Relaxed surfaces of Au3GaZn4Al2Li10As10 (C2)

Miller indices refer to the conventional cell with roughly a = 6.0 Å, b = 29.7 Å, c = 6.0 Å, beta = 90.0°. A slab's termination, or an adsorbate's site, needn't be the most stable one. Unless it was free, the lattice is the bulk crystal's, which may come from another functional.

A (10-1) slab (10 Al, 50 As, 15 Au, 5 Ga, 50 Li and 20 Zn atoms), relaxed in r2SCAN:
150
Lattice="8.4475 0 0 0 29.6354 0 0 0 22.9267" pbc="T T F"
As 4.207 1.608 6.908
As 0.067 7.568 6.856
As 8.427 25.338 6.883
Li 6.361 11.477 6.992
Li 2.081 11.97 6.987
Li 2.085 17.423 7.048
Li 6.362 17.911 6.987
Li 1.923 23.716 7.034
Li 1.938 5.774 7.082
As 8.333 13.316 7.144
As 4.119 19.18 7.15
Li 6.62 23.449 7.092
Li 2.26 29.58 7.101
Li 6.143 29.573 7.119
Li 6.496 6.001 7.168
As 4.13 7.335 7.228
As 4.311 13.277 7.17
As 0.102 19.289 7.172
As 8.437 1.484 7.255
As 4.216 25.179 7.252
Zn 2.167 2.6 7.748
Zn 6.261 2.611 7.709
Ga 2.064 8.53 7.734
Au 6.362 8.617 7.708
Al 6.315 14.442 7.696
Al 2.15 20.375 7.714
Zn 2.034 26.32 7.733
Zn 6.378 26.284 7.728
Au 2.105 14.506 7.76
Au 6.307 20.434 7.755
Au 0.071 6.143 9.114
Au 4.194 0.214 9.185
As 2.078 10.492 9.188
As 6.325 16.398 9.154
As 2.149 22.311 9.22
Au 8.4 24.021 9.2
Al 8.42 0.087 9.285
Li 8.437 3.228 9.334
As 6.241 4.501 9.313
Al 4.223 5.98 9.298
Zn 4.22 11.963 9.309
Zn 8.412 11.972 9.275
Zn 4.205 17.88 9.302
Zn 8.445 17.912 9.282
Ga 4.209 23.811 9.301
Li 4.199 26.947 9.323
As 1.993 28.231 9.344
As 6.41 28.211 9.347
Li 4.228 2.869 9.384
As 2.209 4.493 9.385
Li 8.414 8.911 9.405
Li 4.218 9.024 9.373
Li 0.001 14.904 9.39
Li 4.195 14.897 9.401
Li 4.233 20.748 9.411
Li 8.417 20.924 9.388
Li 8.43 26.641 9.361
As 6.33 10.504 9.483
As 2.097 16.436 9.496
As 6.266 22.358 9.462
As 8.419 1.55 11.336
As 4.293 7.411 11.393
As 8.271 19.278 11.432
As 4.157 25.298 11.353
Li 6.313 0.047 11.463
Li 2.09 0.061 11.463
Zn 2.09 3.005 11.463
Zn 6.313 3.005 11.463
Li 6.313 5.869 11.463
Li 2.09 6.055 11.463
As 8.334 7.411 11.533
Au 2.09 8.873 11.463
Ga 6.313 8.945 11.463
Li 2.09 11.657 11.463
Li 6.313 12.108 11.463
As 0.127 13.351 11.454
As 4.053 13.351 11.472
Au 6.313 14.765 11.463
Al 2.09 14.889 11.463
Li 6.313 17.557 11.463
Li 2.09 18.069 11.463
As 4.356 19.278 11.495
Au 2.09 20.749 11.463
Al 6.313 20.815 11.463
Li 2.09 23.648 11.463
Li 6.313 23.927 11.463
Zn 6.313 26.744 11.463
Zn 2.09 26.756 11.463
As 4.207 1.55 11.591
As 0.022 25.298 11.574
As 6.297 10.504 13.444
As 2.083 16.436 13.431
Li 8.399 2.869 13.542
As 1.97 4.493 13.541
Li 4.213 8.911 13.522
Li 4.179 14.904 13.536
Li 8.432 14.897 13.526
Li 8.394 20.748 13.516
Li 4.21 20.924 13.538
As 6.361 22.358 13.464
Al 4.207 0.087 13.642
Li 4.19 3.228 13.592
As 6.386 4.501 13.614
Al 8.404 5.98 13.629
Li 8.409 9.024 13.554
Zn 8.406 11.963 13.618
Zn 4.182 17.912 13.645
Zn 8.422 17.88 13.625
Ga 8.418 23.811 13.625
Li 4.197 26.641 13.565
Li 8.428 26.947 13.604
As 2.187 28.231 13.583
As 6.217 28.211 13.58
Au 8.433 0.214 13.742
As 2.101 10.492 13.738
Zn 4.215 11.972 13.651
As 2.031 22.311 13.706
Au 4.227 24.021 13.726
Au 4.109 6.143 13.812
As 6.302 16.398 13.773
Zn 2.012 2.6 15.179
Zn 6.366 2.611 15.218
Ga 2.115 8.53 15.193
Au 6.265 8.617 15.219
Al 6.312 14.442 15.23
Au 2.074 14.506 15.167
Al 2.029 20.375 15.213
Au 6.32 20.434 15.171
Zn 2.145 26.32 15.193
Zn 6.249 26.284 15.198
As 4.19 1.484 15.672
As 0.049 7.335 15.698
As 8.411 25.179 15.675
Li 2.242 5.774 15.845
Li 6.131 6.001 15.759
As 4.294 13.316 15.783
As 8.316 13.277 15.757
As 0.061 19.18 15.777
As 4.077 19.289 15.754
Li 6.007 23.449 15.835
Li 1.919 29.58 15.826
Li 6.484 29.573 15.808
Li 6.266 11.477 15.935
Li 2.098 11.97 15.94
Li 2.094 17.423 15.879
Li 6.265 17.911 15.94
Li 2.257 23.716 15.892
As 8.42 1.608 16.019
As 4.2 25.338 16.043
As 4.113 7.568 16.071

A (101) slab (10 Al, 50 As, 15 Au, 5 Ga, 50 Li and 20 Zn atoms), relaxed in r2SCAN:
150
Lattice="8.4446 0 0 0 29.6354 0 0 0 22.9375" pbc="T T F"
As 8.373 22.038 6.739
As 8.43 4.294 6.885
As 4.207 28.028 6.902
Li 6.485 5.92 7.036
Li 2.044 11.739 6.987
Li 6.341 17.677 6.986
Li 2.051 18.15 7.021
Li 6.457 23.928 6.968
Li 2.27 0.062 7.131
Li 6.16 0.058 7.103
Li 1.83 6.146 7.058
Li 6.333 12.178 7.067
As 8.307 10.33 7.173
As 4.297 10.449 7.161
As 0.087 16.316 7.153
As 4.111 16.354 7.171
Li 1.912 23.603 7.233
As 4.195 4.446 7.261
As 4.297 22.311 7.276
As 8.424 28.15 7.268
Zn 6.379 3.314 7.738
Zn 2.028 3.352 7.747
Au 2.108 9.228 7.746
Ga 6.261 9.236 7.741
Al 2.105 15.193 7.706
Au 2.048 20.974 7.693
Zn 2.16 27.025 7.727
Au 6.313 15.127 7.766
Zn 6.241 27.046 7.76
Al 6.41 21.237 7.854
Au 8.051 23.199 9.071
Au 0.044 5.651 9.174
As 2.092 13.232 9.158
As 6.349 19.165 9.169
Au 4.24 29.397 9.191
As 6.422 1.406 9.349
Li 4.214 2.674 9.33
Al 4.208 5.809 9.305
As 6.255 7.289 9.252
Zn 4.207 11.748 9.318
Zn 8.421 11.705 9.286
Zn 0.005 17.648 9.288
Zn 4.224 17.66 9.308
Ga 4.164 23.695 9.314
As 2.127 25.146 9.331
Li 8.414 26.429 9.349
Al 8.439 29.554 9.294
As 2.004 1.421 9.354
Li 8.427 3.017 9.393
As 2.175 7.264 9.441
Li 0 8.671 9.392
Li 4.19 8.898 9.411
Li 4.225 14.73 9.402
Li 8.414 14.724 9.396
Li 0.053 20.58 9.425
Li 4.195 20.613 9.383
As 6.215 25.141 9.39
Li 4.172 26.736 9.397
As 6.321 13.193 9.499
As 2.116 19.121 9.507
As 4.255 4.34 11.341
As 8.439 28.091 11.347
As 0.135 10.356 11.432
As 4.108 22.201 11.429
Zn 2.104 2.883 11.469
Zn 6.326 2.875 11.469
Li 2.104 5.72 11.469
Li 6.326 5.942 11.469
Ga 2.104 8.803 11.469
Au 6.326 8.872 11.469
As 4.073 10.356 11.505
Li 6.326 11.568 11.469
Li 2.104 12.063 11.469
Al 6.326 14.736 11.469
Au 2.104 14.859 11.469
As 4.368 16.278 11.473
As 8.284 16.278 11.464
Li 2.104 17.503 11.469
Li 6.326 18.003 11.469
Al 2.104 20.684 11.469
Au 6.326 20.747 11.469
As 0.1 22.201 11.509
Li 6.326 23.561 11.469
Li 2.104 23.78 11.469
Zn 2.104 26.631 11.469
Zn 6.326 26.629 11.469
Li 2.104 29.583 11.469
Li 6.326 29.576 11.469
As 8.397 4.34 11.596
As 4.213 28.091 11.59
As 6.331 13.193 13.438
As 2.091 19.121 13.431
Li 4.225 3.017 13.544
As 2.033 7.264 13.497
Li 4.208 8.671 13.545
Li 0.017 8.898 13.526
Li 4.238 14.724 13.541
Li 8.428 14.73 13.536
Li 4.155 20.58 13.513
As 6.437 25.141 13.548
Li 0.036 26.736 13.541
As 2.204 1.421 13.584
As 6.23 1.406 13.589
Li 8.438 2.674 13.608
Al -0.001 5.809 13.632
Zn 0 11.748 13.619
Zn 4.202 17.648 13.65
Zn 8.428 17.66 13.63
Li 0.012 20.613 13.555
Ga 0.044 23.695 13.624
As 2.08 25.146 13.607
Li 4.238 26.429 13.588
Al 4.213 29.554 13.643
As 6.397 7.289 13.686
Zn 4.231 11.705 13.651
Au 8.412 29.397 13.747
Au 4.163 5.651 13.764
As 2.116 13.232 13.779
As 6.303 19.165 13.768
Au 4.601 23.199 13.867
Al 6.242 21.237 15.083
Zn 6.273 3.314 15.2
Zn 2.179 3.352 15.19
Au 2.099 9.228 15.192
Ga 6.392 9.236 15.196
Au 6.339 15.127 15.172
Al 2.102 15.193 15.232
Au 2.159 20.974 15.245
Zn 2.047 27.025 15.211
Zn 6.411 27.046 15.177
As 0.012 4.446 15.677
As 8.355 22.311 15.662
Li 2.295 23.603 15.705
As 4.228 28.15 15.67
Li 1.938 0.062 15.806
Li 6.492 0.058 15.835
As 4.345 10.33 15.765
As 8.355 10.449 15.777
As 4.121 16.316 15.785
As 0.096 16.354 15.767
Li 6.167 5.92 15.902
Li 2.377 6.146 15.879
Li 6.319 12.178 15.87
Li 2.157 18.15 15.917
Li 2.163 11.739 15.95
Li 6.311 17.677 15.951
Li 6.195 23.928 15.969
As 0.001 28.028 16.036
As 4.223 4.294 16.053
As 4.279 22.038 16.199

A (111) slab (6 Al, 30 As, 9 Au, 3 Ga, 30 Li and 12 Zn atoms), relaxed in r2SCAN with the first 30 atoms held:
90
Lattice="8.4446 0 0 2.1038 14.9674 0 0 0 26.3612" pbc="T T F"
Zn 4.222 11.743 11.293
Zn 8.445 11.735 11.291
As 6.336 13.197 11.369
As 2.109 13.16 11.625
Li 4.222 14.67 11.71
Li 8.445 14.67 11.71
Zn 2.119 2.625 12.126
Zn 6.341 2.633 12.127
As 8.483 4.086 12.198
As 4.199 4.047 12.465
Li 6.341 5.473 12.532
Li 2.119 5.662 12.559
Au 2.119 8.549 12.971
Ga 6.341 8.504 12.964
As 4.353 10.015 13.146
As 8.328 10.006 13.212
Li 2.119 11.247 13.355
Li 6.341 11.657 13.414
Al 2.119 14.372 13.801
Au 6.341 14.372 13.801
As 1.995 0.896 14.016
As 6.479 0.896 14.01
Li 4.237 2.116 14.187
Li 8.459 2.551 14.249
Al 4.237 5.263 14.635
Au 8.459 5.251 14.634
As 6.256 6.74 14.77
As 2.218 6.719 14.919
Li 8.459 8.087 15.038
Li 4.237 8.31 15.07
As 2.108 13.78 6.984
As 6.316 13.856 7.323
Li 1.949 0.418 7.414
Li 6.512 0.443 7.408
Zn 4.149 12.62 7.551
Zn 8.493 12.667 7.555
As 4.219 4.643 7.784
Li 2.252 6.212 8.086
As 8.427 4.724 8.154
Li 6.071 6.414 8.207
Zn 2.175 3.543 8.485
Zn 6.259 3.57 8.48
As 8.486 10.609 8.936
As 4.136 10.551 8.952
Li 6.31 11.993 9.137
Ga 2.061 9.337 9.158
Au 6.319 9.32 9.323
Li 2.103 12.257 9.252
Au 2.096 14.881 9.417
Al 6.33 14.954 9.548
As 2.209 1.447 9.817
As 6.232 1.461 9.818
Li 8.444 2.712 9.974
Li 4.218 3.016 10.103
Au 4.275 5.626 10.256
Al 8.446 5.8 10.359
As 2.053 7.299 10.464
As 6.412 7.215 10.72
Li 4.216 8.567 10.98
Li 8.453 8.812 10.992
Zn 4.204 11.087 15.548
Zn 8.477 11.085 15.527
As 2.115 12.561 15.526
Li 4.226 14.045 15.847
As 6.34 12.508 15.868
Li 8.455 14.044 15.85
As 4.243 3.442 16.349
Zn 2.126 1.981 16.357
Zn 6.339 1.969 16.371
As 8.446 3.426 16.699
Li 2.163 4.877 16.713
Li 6.292 4.909 16.7
Ga 2.196 7.983 17.153
Au 6.822 7.5 17.334
As 8.64 9.408 17.334
As 4.086 9.507 17.433
Li 6.366 10.389 17.473
Au 2.128 14.225 17.519
Al 6.336 14.219 17.61
Li 2.136 11.137 17.783
As 6.244 0.329 18.276
As 2.234 0.364 18.268
Al 8.419 5.309 18.283
Au 4.272 5.039 18.422
Li 8.441 1.657 18.651
Li 4.282 2.13 18.664
As 2.068 6.305 18.999
Li 4.491 7.631 19.071
As 6.427 5.96 19.427
Li 8.391 7.906 19.46

A (11-1) slab (6 Al, 30 As, 9 Au, 3 Ga, 30 Li and 12 Zn atoms), relaxed in r2SCAN with the first 30 atoms held:
90
Lattice="8.4475 0 0 -2.1045 14.9673 0 0 0 26.3555" pbc="T T F"
Li 2.104 5.473 11.29
Li 6.328 5.663 11.317
As 0.068 7.04 11.421
As 4.141 7.014 11.602
Ga 2.104 8.504 11.722
Au 6.328 8.55 11.728
Li 6.328 11.247 12.113
Li 2.104 11.657 12.171
As -0.137 12.881 12.343
As 4.346 12.881 12.348
Au 2.104 14.372 12.558
Al 6.328 14.373 12.558
Li 4.209 2.116 12.944
Li -0.015 2.552 13.006
As 6.186 3.773 13.148
As 2.232 3.764 13.211
Au -0.015 5.251 13.391
Al 4.209 5.263 13.393
Li -0.015 8.088 13.795
Li 4.209 8.31 13.827
As 2.065 9.731 13.904
As 6.353 9.696 14.149
Zn -0.015 11.147 14.231
Zn 4.209 11.139 14.23
Li -0.015 14.075 14.648
Li 4.209 14.075 14.648
As -0.025 0.617 14.731
As 4.204 0.58 14.99
Zn 2.09 2.03 15.064
Zn 6.313 2.038 15.065
Li 6.187 5.917 7.037
As 4.309 7.754 7.013
Li 2.297 6.125 7.159
As -0.069 7.473 7.344
Li 2.151 11.627 7.664
Li 6.317 12.123 7.713
Ga 6.315 8.594 7.977
Au 2.149 8.681 7.962
As 0.105 13.403 8.089
As 4.118 13.439 8.081
Li -0.002 2.668 8.59
Li 4.238 3.261 8.778
Al 2.104 14.504 8.753
Au 6.343 14.521 8.835
As 1.981 4.33 8.943
As 6.489 4.358 9.038
Au 4.314 5.982 9.042
Al 0.023 5.798 9.203
Li 0.009 8.888 9.638
Li 4.21 8.732 9.657
As 6.318 10.363 9.681
As 2.127 10.324 9.992
Zn 0.013 11.778 10.003
Zn 4.203 11.788 9.982
As 4.211 1.256 10.49
Li -0.01 14.688 10.507
Li 4.23 14.693 10.499
As -0.007 1.217 10.827
Zn 2.084 2.687 10.81
Zn 6.349 2.678 10.83
Li 6.323 4.976 15.367
Li 2.078 5.171 15.383
As 4.262 6.539 15.611
As -0.068 6.456 15.912
Ga 6.308 7.97 15.988
Au 2.145 8.184 16.085
Li 2.087 10.776 16.277
Li 6.315 11.055 16.379
As 0.076 12.328 16.543
As 4.104 12.314 16.54
Al 2.095 13.789 16.812
Au 4.191 4.458 17.025
Au 6.307 13.833 16.968
Li -0.03 1.487 17.111
Li 4.184 1.791 17.234
Al -0.067 4.421 17.197
As 2 3.213 17.412
As 6.369 3.159 17.427
Zn 0.043 10.232 17.874
Zn 4.13 10.206 17.881
Li 3.942 7.35 18.115
As 6.296 9.042 18.204
Li 0.122 7.574 18.261
As 2.09 9.127 18.572
Zn 2.022 1.143 18.809
Zn 6.361 1.102 18.808
Li 4.373 13.332 18.956
Li -0.178 13.354 18.954
As 2.082 14.875 19.039
As 6.319 14.958 19.385

A (051) slab (10 Al, 50 As, 15 Au, 5 Ga, 50 Li and 20 Zn atoms), relaxed in r2SCAN with the first 30 atoms held:
150
Lattice="5.9618 0 0 0.0103 42.1077 0 0 0 22.9581" pbc="T T F"
Li 5.961 10.525 11.343
Li 5.964 23.18 11.321
As 4.563 3.991 11.434
As 4.483 16.629 11.39
As 4.381 29.291 11.4
Li 5.967 35.738 11.395
Li 5.968 39.933 11.411
As 4.36 41.944 11.402
Zn 2.978 1.975 11.472
Au 2.979 6.178 11.48
Li 5.96 6.178 11.481
As 4.563 8.365 11.526
Zn 2.98 10.384 11.485
Ga 2.981 14.6 11.48
Li 5.963 18.745 11.546
Au 2.982 18.826 11.465
As 4.591 20.994 11.506
Zn 2.983 23.024 11.478
Al 2.984 27.232 11.481
Li 5.965 27.232 11.481
Zn 2.985 31.444 11.479
As 4.587 33.474 11.464
Au 2.986 35.622 11.513
Al 2.987 39.871 11.474
Li 5.959 1.816 11.633
As 4.36 12.512 11.554
Li 5.962 14.526 11.555
As 4.379 25.174 11.562
Li 5.966 31.287 11.638
As 4.465 37.85 11.556
As 4.305 25.051 6.759
As 4.226 37.706 6.773
As 4.353 12.351 6.867
Li 0.211 35.924 6.928
Li 0.133 6.216 7.006
Li 0.092 18.877 6.998
Li 0.114 1.862 7.055
Li 0.083 14.364 7.128
Li 0.206 23.134 7.08
Li 0.145 31.306 7.072
As 4.604 4.156 7.238
Li 0.163 10.497 7.184
As 4.598 16.777 7.21
Li 0.139 27.016 7.224
As 4.628 29.172 7.154
As 4.633 41.805 7.164
As 4.526 8.283 7.29
As 4.497 20.967 7.287
As 4.651 33.653 7.285
Li 0.117 39.658 7.257
Au 3.452 1.928 7.706
Au 3.362 14.547 7.659
Au 3.467 31.406 7.7
Zn 3.397 6.17 7.844
Ga 3.397 10.356 7.77
Zn 3.388 18.799 7.825
Zn 3.426 27.149 7.787
Zn 3.416 39.808 7.806
Al 3.484 23.067 7.886
Al 3.511 35.714 7.942
Au 5.238 37.489 9.143
Au 5.613 12.444 9.217
Au 5.228 24.923 9.16
Li 2.993 29.371 9.209
As 1.436 35.53 9.242
Li 2.956 42.044 9.226
Al 5.924 4.034 9.317
As 1.4 6.121 9.298
Li 2.867 12.547 9.314
Li 2.956 16.663 9.322
Al 5.906 16.668 9.292
As 1.373 18.763 9.293
Zn 5.942 20.856 9.342
As 1.54 22.904 9.322
Zn 5.92 29.326 9.267
Ga 0.023 33.44 9.346
Zn 5.911 42.002 9.273
As 1.392 1.994 9.428
Li 2.983 4.021 9.389
Zn 5.96 8.253 9.365
As 1.552 10.311 9.358
As 1.39 14.636 9.416
As 1.528 27.296 9.421
As 1.429 31.402 9.441
Li 2.996 33.431 9.431
As 1.549 39.921 9.42
Li 2.975 8.177 9.562
Li 2.951 20.784 9.564
Li 2.592 25.119 9.556
Li 2.553 37.699 9.696
Li 2.966 4.214 13.387
Li 2.873 16.763 13.443
Li 2.595 29.341 13.392
Li 2.969 33.653 13.42
As 1.383 10.372 13.542
Li 3.016 21.007 13.528
As 1.419 23.032 13.528
As 1.524 27.169 13.536
As 1.422 39.784 13.504
As 1.56 2.096 13.625
Zn 5.953 4.127 13.596
Li 2.982 8.337 13.571
Al 5.921 8.328 13.648
As 1.536 14.555 13.562
Al 0.023 20.991 13.605
As 1.547 31.55 13.644
Zn 5.947 33.588 13.614
Li 2.965 37.774 13.65
Li 2.599 41.928 13.589
As 1.401 6.25 13.663
Li 2.95 12.403 13.73
Zn 5.864 12.465 13.69
As 1.436 18.914 13.666
Li 2.964 25.071 13.746
Zn 5.917 25.128 13.684
As 1.399 35.66 13.658
Ga 5.946 37.763 13.666
Au 5.185 0.168 13.808
Au 5.739 16.528 13.789
Au 5.23 29.534 13.803
Al 3.508 1.961 15.071
Zn 3.392 6.184 15.13
Zn 3.432 14.625 15.144
Al 3.492 31.387 15.08
Zn 3.406 35.656 15.143
Ga 3.369 18.859 15.156
Zn 3.424 27.32 15.159
Au 3.428 10.408 15.266
Au 3.512 23.046 15.254
Au 3.36 39.967 15.267
As 4.526 4.059 15.663
As 4.605 8.194 15.729
As 4.674 20.829 15.707
Li 0.138 27.443 15.732
As 4.513 33.49 15.68
As 4.615 37.7 15.728
Li 0.085 40.175 15.745
As 4.604 12.634 15.825
Li 0.144 14.71 15.823
As 4.62 25.303 15.794
Li 0.249 1.863 15.875
Li 0.116 6.105 15.941
Li 0.104 10.476 15.91
Li 0.146 18.522 15.875
Li 0.187 23.233 15.902
Li 0.216 31.311 15.886
As 4.244 16.777 15.963
Li 0.107 35.579 15.954
As 4.333 0.017 16.247
As 4.31 29.407 16.207

A (151) slab (6 Al, 30 As, 9 Au, 3 Ga, 30 Li and 12 Zn atoms), relaxed in r2SCAN with the first 30 atoms held:
90
Lattice="8.4446 0 0 2.0742 18.1951 0 0 0 22.9602" pbc="T T F"
Au 4.193 9.712 10.55
Au 4.208 2.452 10.562
Al 8.43 2.452 10.563
Zn 2.089 6.081 10.556
Zn 6.311 6.088 10.56
Al 8.415 9.722 10.557
Ga 2.074 13.368 10.562
Au 6.297 13.406 10.589
Zn 4.178 17.006 10.562
Zn 8.4 17.013 10.566
As 8.44 0.074 11.303
As 8.453 7.345 11.291
As 1.965 3.677 11.439
As 6.45 3.68 11.434
As 1.99 10.972 11.355
As 8.531 14.627 11.419
As 4.169 7.189 11.511
As 6.396 10.884 11.478
As 4.062 14.589 11.472
As 6.287 18.119 11.514
Li 4.208 4.682 12.152
Li 6.311 8.424 12.225
Li 4.193 12.045 12.213
Li 6.297 15.625 12.17
Li 2.104 1.226 12.282
Li 6.326 1.226 12.282
Li 2.089 8.58 12.336
Li 8.415 12.228 12.343
Li 8.43 5.04 12.407
Li 2.074 15.962 12.411
Al 4.125 12.266 7.221
Al 4.199 4.988 7.307
Ga 6.237 15.913 7.291
As 6.203 13.485 7.388
Zn 2.124 1.319 7.493
Zn 6.274 1.277 7.481
As 4.205 2.579 7.526
Zn 2.103 8.586 7.491
Zn 6.263 8.576 7.483
As 4.202 9.86 7.513
Au 8.418 4.878 7.645
Au 8.311 12.148 7.594
Au 2.075 15.846 7.655
As 2.175 6.165 7.822
As 6.212 6.161 7.842
As 2.093 13.357 7.898
As 4.251 17.119 7.866
As 8.292 17.055 7.857
As 8.415 2.391 7.958
As 8.381 9.667 7.964
Li 8.41 7.232 8.801
Li 10.49 18.177 8.823
Li 2.161 3.708 8.932
Li 6.238 3.699 8.928
Li 2.115 10.952 8.858
Li 8.312 14.534 8.861
Li 4.207 0.173 9.046
Li 4.193 7.455 9.04
Li 6.169 11.116 8.972
Li 4.263 14.605 8.959
Al 4.174 7.277 14.045
Al 4.218 0.021 14.056
Zn 2.07 3.623 14.073
Zn 6.343 3.616 14.067
Ga 6.293 10.939 14.077
Zn 4.164 14.568 14.071
Zn 8.43 14.553 14.075
Au 2.067 18.142 14.225
Au 2.081 10.932 14.258
Au 8.386 7.191 14.361
As 4.226 4.902 14.768
As 4.322 12.192 14.831
As 6.299 15.839 14.774
As 2.24 1.233 14.867
As 6.194 1.228 14.865
As 2.208 8.391 14.933
As 6.183 8.541 14.859
As 8.284 12.156 14.922
As 8.423 4.648 14.98
As 2.071 15.602 14.975
Li 8.513 9.625 15.5
Li 8.435 2.215 15.655
Li 2.005 5.98 15.718
Li 6.401 6.008 15.697
Li 2.091 13.185 15.689
Li 4.083 16.985 15.656
Li 8.505 16.985 15.659
Li 4.222 2.552 15.795
Li 4.098 9.824 15.796
Li 6.296 13.497 15.801

A (131) slab (6 Al, 30 As, 9 Au, 3 Ga, 30 Li and 12 Zn atoms), relaxed in r2SCAN with the first 35 atoms held:
90
Lattice="8.4446 0 0 -2.1333 16.1153 0 0 0 26.3048" pbc="T T F"
Zn 2.074 6.874 10.997
Zn 6.297 6.866 10.994
Li -0.044 13.046 11.339
As 4.216 8.258 11.442
Li 4.178 13.253 11.428
As -0.068 8.152 11.69
Au -0.03 3.321 11.775
Al 4.193 3.322 11.775
Li 2.074 9.511 12.125
Li 6.297 9.687 12.2
As 2.213 4.708 12.364
As 6.173 4.706 12.37
Zn -0.044 15.888 12.554
Zn 4.178 15.88 12.551
Li -0.03 5.839 12.851
As 4.203 1.157 13.005
Li 4.193 6.244 13.024
As -0.025 1.055 13.243
Ga 2.074 12.326 13.328
Au 6.297 12.368 13.346
Li 2.089 2.491 13.717
Li 6.311 2.492 13.717
As 0.087 13.739 13.896
As 4.062 13.713 13.957
Al -0.03 8.762 14.101
Au 4.193 8.751 14.096
Li 6.297 14.874 14.417
As 1.99 10.154 14.614
Li 2.074 15.255 14.58
As 6.396 10.095 14.752
Zn 2.089 5.206 14.877
Zn 6.311 5.213 14.88
Li 4.193 11.386 15.223
As 0.009 6.597 15.325
Li -0.03 11.593 15.311
As -0.045 9.949 7.31
Zn 2.009 8.738 7.578
Zn 6.344 8.714 7.577
As 4.164 9.952 7.663
Li 6.45 11.392 8.006
Al -0.033 5.131 8.161
Li 1.809 11.54 8.166
As 1.989 6.383 8.398
As 6.374 6.363 8.374
Au 4.177 5.09 8.455
As -0.028 2.808 8.863
Zn 2.04 1.51 9.04
Li 4.183 7.684 8.954
Zn 6.332 1.56 9.053
Li -0.048 7.906 9.16
As 4.178 2.704 9.259
Ga 6.233 14.078 9.647
Li 2.033 4.196 9.911
Li 6.338 4.208 9.913
Au 2.055 14.062 9.906
As -0.153 15.344 9.895
As 4.242 15.406 9.887
Au -0.025 10.384 9.956
Al 4.18 10.419 10.089
Li 4.177 0.505 10.604
As 6.22 11.848 10.597
Li -0.031 0.752 10.781
As 2.144 11.694 10.797
As 4.189 6.461 15.602
Al -0.01 1.727 15.701
Au 4.212 1.677 15.828
Li 6.34 7.886 16.03
Li 2.061 8.061 16.102
As 1.956 3.1 16.227
As 6.466 3.111 16.234
Zn 0.015 14.262 16.498
Zn 4.16 14.283 16.483
Li 4.2 4.136 16.835
As 6.309 15.674 16.909
Li 0.011 4.619 17.09
Ga 6.328 10.757 17.247
As 2.081 15.505 17.163
Li 2.207 0.871 17.521
Li 6.222 0.868 17.516
Au 2.133 10.657 17.48
Au 0.001 7.623 17.73
Al 4.186 7.678 17.739
As 4.335 12.12 17.737
As -0.125 12.102 17.85
Li 2.11 13.252 18.314
Li 6.312 13.596 18.416
As 6.226 8.632 18.607
As 2.183 8.31 18.835
Li 0.118 9.882 19.146
Li 4.066 10.115 19.302

A (15-1) slab (6 Al, 30 As, 9 Au, 3 Ga, 30 Li and 12 Zn atoms), relaxed in r2SCAN with the first 30 atoms held:
90
Lattice="8.4475 0 0 -2.075 18.193 0 0 0 22.9742" pbc="T T F"
Li 0.059 12.03 10.549
Li 2.149 1.2 10.61
Li 0.044 4.779 10.567
Li 6.402 15.772 10.623
Li 6.372 1.383 10.74
Li 2.164 8.575 10.68
Li 6.387 8.575 10.68
Li 2.178 15.927 10.733
Li 4.268 5.116 10.808
Li 4.283 12.388 10.804
As 4.273 9.878 11.447
As 4.228 2.609 11.462
As 2.027 6.125 11.523
As 6.509 6.121 11.527
As 2.036 13.408 11.492
As 6.53 13.371 11.543
As 4.366 17.103 11.459
As -0.009 16.997 11.608
As 0.069 2.465 11.663
As 0.054 9.726 11.66
Ga 0.03 0.072 12.399
Au 4.253 0.11 12.425
Zn 2.149 3.717 12.403
Zn 6.372 3.71 12.398
Al 0.044 7.35 12.399
Au 4.268 7.35 12.399
Zn 2.164 10.986 12.397
Zn 6.387 10.979 12.392
Al 0.059 14.619 12.393
Au 4.283 14.609 12.386
Li 4.284 7.264 7.134
Li 4.289 14.498 7.16
Li 2.09 18.153 7.162
Li 6.466 3.735 7.316
Li 2.064 3.817 7.256
Li 0.047 7.559 7.317
Li 2.074 11.007 7.294
Li 6.489 11.008 7.29
Li 0.077 14.829 7.32
Li 0.143 0.155 7.425
As 2.269 1.398 8
As 0.035 5.129 7.999
As 0.058 12.391 7.983
As 6.271 1.233 8.106
As 2.303 8.56 8.096
As 6.254 8.569 8.099
As 2.327 15.805 8.146
As 6.267 15.85 8.053
As 4.29 4.911 8.19
As 4.288 12.155 8.186
Au 0.037 2.577 8.665
Au 0.056 9.852 8.699
Au 0.077 17.09 8.745
Ga 4.24 2.512 8.9
Zn 2.133 6.166 8.892
Zn 6.404 6.18 8.892
Al 4.281 9.78 8.905
Zn 2.155 13.418 8.886
Zn 6.419 13.438 8.879
Al 4.291 17.052 8.901
Li 4.256 2.38 13.929
Li 4.269 9.616 13.913
Li 2.224 6.091 14.029
Li 6.297 6.1 14.033
Li 2.253 13.391 13.997
Li 4.172 16.89 13.97
Li 0.035 9.831 14.145
Li 6.292 13.44 14.079
Li 0.088 17.075 14.101
Li 0.026 2.563 14.154
As -0.001 0.14 15.036
As 0.03 7.408 15.008
As 0.066 14.641 15.012
As 6.275 3.648 15.132
As 2.247 10.878 15.107
As 6.277 10.946 15.12
As 2.237 3.645 15.154
Au 0.033 4.92 15.319
Au 0.068 12.168 15.292
As 4.265 7.229 15.439
Au 6.298 15.849 15.351
As 2.192 18.157 15.385
Zn 2.165 1.227 15.486
Zn 6.329 1.236 15.489
Zn 2.18 8.482 15.471
Zn 6.34 8.524 15.48
As 4.199 14.501 15.526
Al 4.261 4.822 15.671
Al 4.226 12.08 15.67
Ga 2.114 15.74 15.7
